Relaxed structures from a DFT study of interstitial C in HfZrO4 (P21)

They can include metastable forms and reference structures, such as a clean host or a free molecule. Learned potentials proposed many of the starting structures, and made any amorphous part.

A periodic cell (CHf16O64Zr16, charge -1, atomic moments summing to 0.7 μB), relaxed in r2SCAN:
97
Lattice="-0.0046 0 10.5321 10.0993 0 5.2652 -0.0023 10.1551 5.266" pbc="T T T"
O 2.153 0.688 1.944
Zr 1.237 2.671 2.426
Zr 3.866 0.031 2.822
O 3.087 2.911 3.295
O 5.295 1.249 3.892
O 0.218 1.334 3.861
O 0.228 6.445 3.879
O 0.141 3.839 4.086
O 2.912 0.655 4.63
O 7.912 0.711 4.581
O 2.909 5.817 4.635
Hf 3.909 2.502 5.128
Hf 1.162 0.064 5.414
Hf 1.182 5.113 5.409
O 7.164 3.228 5.915
O 2.191 3.273 5.901
O 2.192 8.361 5.966
O 4.859 1.254 6.495
O 9.921 1.308 6.478
O 4.86 6.368 6.493
O 4.853 3.829 6.669
O 2.128 0.72 7.205
O 7.219 0.713 7.193
O 2.13 5.776 7.203
O 7.236 5.783 7.182
Zr 1.175 2.584 7.715
Zr 6.248 2.57 7.724
Zr 1.181 7.646 7.729
Zr 6.239 7.62 7.745
Zr 9.025 5.118 8.026
Zr 3.86 0.022 8.074
Zr 8.948 0.058 8.057
Zr 3.856 5.096 8.068
O 2.918 3.229 8.56
O 7.94 3.264 8.591
O 2.898 8.296 8.61
O 7.954 8.349 8.591
O 0.179 1.324 9.128
O 5.244 1.285 9.135
O 0.158 6.391 9.118
O 5.219 6.352 9.128
O 0.188 3.848 9.275
O 5.253 3.828 9.315
O 0.198 8.93 9.321
O 5.238 8.872 9.357
O 2.869 0.735 9.836
O 7.912 0.745 9.834
O 7.919 5.85 9.809
O 2.831 5.774 9.867
Hf 3.894 2.538 10.334
Hf 8.907 2.565 10.353
Hf 3.854 7.612 10.389
Hf 8.922 7.653 10.359
Hf 6.22 0.004 10.7
Hf 1.185 0.051 10.73
Hf 1.102 5.038 10.701
Hf 6.233 5.106 10.679
Hf 6.222 10.143 10.716
O 2.118 3.154 11.093
O 7.232 3.294 11.225
O 7.24 8.349 11.23
O 2.181 8.425 11.236
O 4.851 1.275 11.732
O 9.892 1.331 11.737
O 4.89 6.355 11.713
O 9.899 6.38 11.719
O 4.838 3.806 11.893
O 9.918 3.851 11.913
O 9.913 8.918 11.928
O 4.856 8.879 11.955
O 7.195 0.731 12.446
O 7.207 5.779 12.45
O 2.295 6.129 12.434
C 1.732 4.953 12.883
Zr 6.204 2.558 12.991
Zr 6.214 7.606 13.012
Zr 1.114 7.828 13.006
Zr 8.895 0.074 13.338
Zr 8.923 5.11 13.311
Zr 3.858 4.952 13.391
O 7.936 3.24 13.844
O 7.939 8.341 13.861
O 2.86 8.384 13.907
O 5.248 6.371 14.435
O 5.26 3.816 14.602
O 5.235 8.908 14.6
O 0.174 8.972 14.598
O 7.907 5.82 15.097
Hf 8.893 2.552 15.605
Hf 3.882 7.63 15.634
Hf 8.914 7.647 15.601
Hf 6.224 5.101 15.98
O 7.232 8.357 16.487
O 9.922 6.434 17.004
O 9.696 3.796 17.057
O 4.87 8.902 17.22
O 9.865 8.982 17.165
